Relaxed structures from a DFT study of atomic F adsorbed on Ru(0001) precovered with 5.9 N per nm²

They can include metastable forms and reference structures, such as a clean host or a free molecule. Learned potentials proposed many of the starting structures, and made any amorphous part.

A slab (FN6Ru64), relaxed in rev-vdW-DF2 with the first 32 atoms held:
71
Lattice="10.8425 0 0 -5.4212 9.3898 0 0 0 22.5" pbc="T T F"
Ru 0 1.565 6
Ru 2.711 1.565 6
Ru 5.421 1.565 6
Ru 8.132 1.565 6
Ru -1.355 3.912 6
Ru 1.355 3.912 6
Ru 4.066 3.912 6
Ru 6.777 3.912 6
Ru -2.711 6.26 6
Ru 0 6.26 6
Ru 2.711 6.26 6
Ru 5.421 6.26 6
Ru -4.066 8.607 6
Ru -1.355 8.607 6
Ru 1.355 8.607 6
Ru 4.066 8.607 6
Ru 1.355 0.783 8.138
Ru 4.066 0.783 8.138
Ru 6.777 0.783 8.138
Ru 9.487 0.783 8.138
Ru 0 3.13 8.138
Ru 2.711 3.13 8.138
Ru 5.421 3.13 8.138
Ru 8.132 3.13 8.138
Ru -1.355 5.477 8.138
Ru 1.355 5.477 8.138
Ru 4.066 5.477 8.138
Ru 6.777 5.477 8.138
Ru -2.711 7.825 8.138
Ru 0 7.825 8.138
Ru 2.711 7.825 8.138
Ru 5.421 7.825 8.138
Ru -1.347 3.911 10.248
Ru 1.36 8.614 10.249
Ru 0.001 1.574 10.305
Ru 2.695 1.568 10.278
Ru 5.438 1.557 10.254
Ru 8.121 1.556 10.306
Ru 1.346 3.901 10.254
Ru 4.067 3.91 10.295
Ru 6.783 3.902 10.277
Ru -0.006 6.249 10.289
Ru -2.717 6.268 10.291
Ru 2.722 6.267 10.278
Ru 5.417 6.276 10.255
Ru -4.066 8.604 10.252
Ru -1.341 8.607 10.292
Ru 4.078 8.603 10.305
Ru 1.371 0.815 12.379
Ru 4.019 0.795 12.388
Ru 9.49 0.781 12.369
Ru 2.739 3.11 12.386
Ru 8.097 3.128 12.38
Ru 5.428 3.16 12.385
Ru 6.791 5.427 12.389
Ru -1.401 5.548 12.401
Ru 1.389 5.513 12.387
Ru 4.039 5.464 12.385
Ru -2.621 7.824 12.401
Ru -0.039 7.75 12.401
Ru 2.736 7.793 12.381
Ru 6.792 0.794 12.467
Ru 0.003 3.112 12.464
Ru 5.403 7.832 12.463
N 5.335 1.621 13.481
N -1.459 3.959 13.476
N 1.456 3.957 13.479
N 5.416 6.155 13.479
N 1.373 8.488 13.474
N -3.967 8.673 13.473
F 9.495 0.792 14.299

A slab (FN6Ru64), relaxed in rev-vdW-DF2 with the first 32 atoms held:
71
Lattice="10.8425 0 0 -5.4212 9.3898 0 0 0 22.5" pbc="T T F"
Ru 0 1.565 6
Ru 2.711 1.565 6
Ru 5.421 1.565 6
Ru 8.132 1.565 6
Ru -1.355 3.912 6
Ru 1.355 3.912 6
Ru 4.066 3.912 6
Ru 6.777 3.912 6
Ru -2.711 6.26 6
Ru 0 6.26 6
Ru 2.711 6.26 6
Ru 5.421 6.26 6
Ru -4.066 8.607 6
Ru -1.355 8.607 6
Ru 1.355 8.607 6
Ru 4.066 8.607 6
Ru 1.355 0.783 8.138
Ru 4.066 0.783 8.138
Ru 6.777 0.783 8.138
Ru 9.487 0.783 8.138
Ru 0 3.13 8.138
Ru 2.711 3.13 8.138
Ru 5.421 3.13 8.138
Ru 8.132 3.13 8.138
Ru -1.355 5.477 8.138
Ru 1.355 5.477 8.138
Ru 4.066 5.477 8.138
Ru 6.777 5.477 8.138
Ru -2.711 7.825 8.138
Ru 0 7.825 8.138
Ru 2.711 7.825 8.138
Ru 5.421 7.825 8.138
Ru -0.011 1.555 10.247
Ru 4.061 3.927 10.247
Ru -1.338 8.598 10.247
Ru 2.712 1.563 10.293
Ru 5.428 1.557 10.271
Ru 8.142 1.565 10.275
Ru -1.359 3.9 10.286
Ru 1.365 3.919 10.272
Ru 6.765 3.917 10.287
Ru -2.694 6.265 10.288
Ru -0.002 6.269 10.275
Ru 2.725 6.252 10.3
Ru 5.421 6.253 10.275
Ru -4.081 8.609 10.272
Ru 1.339 8.599 10.301
Ru 4.07 8.621 10.299
Ru 2.713 7.825 12.33
Ru 1.379 0.763 12.381
Ru 4.074 0.809 12.38
Ru 6.744 0.772 12.386
Ru 2.684 3.121 12.382
Ru 5.42 3.078 12.383
Ru 0.043 3.154 12.378
Ru 8.086 3.185 12.404
Ru -1.38 5.412 12.404
Ru 1.388 5.452 12.386
Ru 6.849 5.485 12.402
Ru -2.754 7.853 12.38
Ru 5.426 7.86 12.386
Ru 9.488 0.747 12.467
Ru 4.034 5.497 12.467
Ru 0.03 7.844 12.47
N 0.103 1.61 13.481
N 8.028 1.556 13.492
N 4.058 3.807 13.483
N 0.068 6.17 13.488
N 5.471 6.354 13.49
N -1.443 8.667 13.483
F -2.703 4.692 14.079

A slab (FN6Ru64), relaxed in rev-vdW-DF2 with the first 32 atoms held:
71
Lattice="10.8425 0 0 -5.4212 9.3898 0 0 0 22.5" pbc="T T F"
Ru 0 1.565 6
Ru 2.711 1.565 6
Ru 5.421 1.565 6
Ru 8.132 1.565 6
Ru -1.355 3.912 6
Ru 1.355 3.912 6
Ru 4.066 3.912 6
Ru 6.777 3.912 6
Ru -2.711 6.26 6
Ru 0 6.26 6
Ru 2.711 6.26 6
Ru 5.421 6.26 6
Ru -4.066 8.607 6
Ru -1.355 8.607 6
Ru 1.355 8.607 6
Ru 4.066 8.607 6
Ru 1.355 0.783 8.138
Ru 4.066 0.783 8.138
Ru 6.777 0.783 8.138
Ru 9.487 0.783 8.138
Ru 0 3.13 8.138
Ru 2.711 3.13 8.138
Ru 5.421 3.13 8.138
Ru 8.132 3.13 8.138
Ru -1.355 5.477 8.138
Ru 1.355 5.477 8.138
Ru 4.066 5.477 8.138
Ru 6.777 5.477 8.138
Ru -2.711 7.825 8.138
Ru 0 7.825 8.138
Ru 2.711 7.825 8.138
Ru 5.421 7.825 8.138
Ru 0.002 1.563 10.318
Ru 2.714 1.557 10.255
Ru 5.42 1.565 10.317
Ru 8.139 1.575 10.255
Ru -1.377 3.898 10.269
Ru 1.372 3.912 10.27
Ru 4.057 3.921 10.279
Ru 6.788 3.907 10.253
Ru -2.711 6.265 10.319
Ru 0.011 6.272 10.27
Ru 2.703 6.255 10.258
Ru 5.421 6.258 10.289
Ru -4.053 8.614 10.251
Ru -1.36 8.611 10.255
Ru 1.36 8.596 10.279
Ru 4.069 8.606 10.29
Ru -0.006 3.188 12.317
Ru -1.309 5.441 12.316
Ru 6.771 0.735 12.39
Ru 9.518 0.751 12.391
Ru 2.725 3.157 12.378
Ru 5.374 3.151 12.391
Ru 1.296 5.446 12.391
Ru 4.087 5.463 12.393
Ru 6.765 5.517 12.389
Ru 0.035 7.821 12.379
Ru 2.707 7.846 12.391
Ru 5.4 7.809 12.388
Ru 1.313 0.808 12.478
Ru 4.109 0.808 12.481
Ru 8.15 3.143 12.452
Ru -2.709 7.776 12.479
N 2.722 6.262 13.44
N 8.152 1.469 13.477
N 2.717 1.705 13.532
N 6.7 3.974 13.479
N -4.168 8.548 13.528
N -1.227 8.539 13.529
F -0.099 4.63 14.025

A slab (FN6Ru64), relaxed in rev-vdW-DF2 with the first 32 atoms held:
71
Lattice="10.8425 0 0 -5.4212 9.3898 0 0 0 22.5" pbc="T T F"
Ru 0 1.565 6
Ru 2.711 1.565 6
Ru 5.421 1.565 6
Ru 8.132 1.565 6
Ru -1.355 3.912 6
Ru 1.355 3.912 6
Ru 4.066 3.912 6
Ru 6.777 3.912 6
Ru -2.711 6.26 6
Ru 0 6.26 6
Ru 2.711 6.26 6
Ru 5.421 6.26 6
Ru -4.066 8.607 6
Ru -1.355 8.607 6
Ru 1.355 8.607 6
Ru 4.066 8.607 6
Ru 1.355 0.783 8.138
Ru 4.066 0.783 8.138
Ru 6.777 0.783 8.138
Ru 9.487 0.783 8.138
Ru 0 3.13 8.138
Ru 2.711 3.13 8.138
Ru 5.421 3.13 8.138
Ru 8.132 3.13 8.138
Ru -1.355 5.477 8.138
Ru 1.355 5.477 8.138
Ru 4.066 5.477 8.138
Ru 6.777 5.477 8.138
Ru -2.711 7.825 8.138
Ru 0 7.825 8.138
Ru 2.711 7.825 8.138
Ru 5.421 7.825 8.138
Ru 0.001 6.256 10.247
Ru -4.072 8.597 10.244
Ru 0.006 1.552 10.262
Ru 2.716 1.573 10.284
Ru 5.419 1.589 10.273
Ru 8.116 1.566 10.281
Ru -1.341 3.912 10.268
Ru 1.351 3.915 10.29
Ru 4.078 3.899 10.262
Ru 6.766 3.898 10.294
Ru -2.71 6.263 10.273
Ru 2.699 6.262 10.281
Ru 5.424 6.272 10.312
Ru -1.357 8.594 10.286
Ru 1.363 8.597 10.285
Ru 4.08 8.601 10.27
Ru 0.003 3.045 12.338
Ru 4.05 0.736 12.383
Ru 6.783 0.731 12.385
Ru 1.4 0.848 12.387
Ru 9.458 0.844 12.393
Ru 2.621 3.128 12.4
Ru 8.213 3.131 12.385
Ru -1.385 5.482 12.374
Ru 1.385 5.463 12.389
Ru 4.031 5.507 12.389
Ru 6.809 5.511 12.392
Ru -2.693 7.809 12.381
Ru 0 7.849 12.386
Ru 2.689 7.809 12.389
Ru 5.413 3.129 12.519
Ru 5.426 7.805 12.474
N -0.003 6.255 13.437
N 5.425 1.383 13.514
N 3.897 3.991 13.511
N 6.905 4.012 13.503
N 3.965 8.615 13.489
N -3.944 8.673 13.487
F -1.19 2.416 14.05

A slab (FN6Ru64), relaxed in rev-vdW-DF2 with the first 32 atoms held:
71
Lattice="10.8425 0 0 -5.4212 9.3898 0 0 0 22.5" pbc="T T F"
Ru 0 1.565 6
Ru 2.711 1.565 6
Ru 5.421 1.565 6
Ru 8.132 1.565 6
Ru -1.355 3.912 6
Ru 1.355 3.912 6
Ru 4.066 3.912 6
Ru 6.777 3.912 6
Ru -2.711 6.26 6
Ru 0 6.26 6
Ru 2.711 6.26 6
Ru 5.421 6.26 6
Ru -4.066 8.607 6
Ru -1.355 8.607 6
Ru 1.355 8.607 6
Ru 4.066 8.607 6
Ru 1.355 0.783 8.138
Ru 4.066 0.783 8.138
Ru 6.777 0.783 8.138
Ru 9.487 0.783 8.138
Ru 0 3.13 8.138
Ru 2.711 3.13 8.138
Ru 5.421 3.13 8.138
Ru 8.132 3.13 8.138
Ru -1.355 5.477 8.138
Ru 1.355 5.477 8.138
Ru 4.066 5.477 8.138
Ru 6.777 5.477 8.138
Ru -2.711 7.825 8.138
Ru 0 7.825 8.138
Ru 2.711 7.825 8.138
Ru 5.421 7.825 8.138
Ru 1.355 3.904 10.247
Ru 1.374 8.605 10.247
Ru 0.016 1.563 10.285
Ru 2.708 1.587 10.303
Ru 5.44 1.567 10.283
Ru 8.119 1.554 10.279
Ru -1.347 3.917 10.283
Ru 4.072 3.901 10.259
Ru 6.772 3.897 10.297
Ru -2.705 6.276 10.259
Ru -0.006 6.257 10.27
Ru 2.72 6.257 10.295
Ru 5.438 6.271 10.286
Ru -4.043 8.607 10.252
Ru -1.365 8.606 10.316
Ru 4.057 8.612 10.287
Ru 8.149 3.1 12.324
Ru 1.366 0.813 12.397
Ru 4.025 0.783 12.409
Ru 9.475 0.828 12.358
Ru -0.076 3.102 12.386
Ru 6.758 5.43 12.386
Ru -1.323 5.463 12.383
Ru 1.313 5.512 12.388
Ru 4.108 5.55 12.398
Ru -0.015 7.779 12.381
Ru 2.77 7.759 12.392
Ru 5.355 7.816 12.38
Ru 6.812 0.78 12.463
Ru 2.685 3.134 12.481
Ru 5.445 3.153 12.457
Ru -2.685 7.834 12.477
N 5.359 1.513 13.508
N 1.225 3.954 13.475
N 4.099 4.031 13.527
N -2.697 6.142 13.482
N 1.382 8.473 13.468
N -4.151 8.662 13.476
F 9.441 0.931 14.296
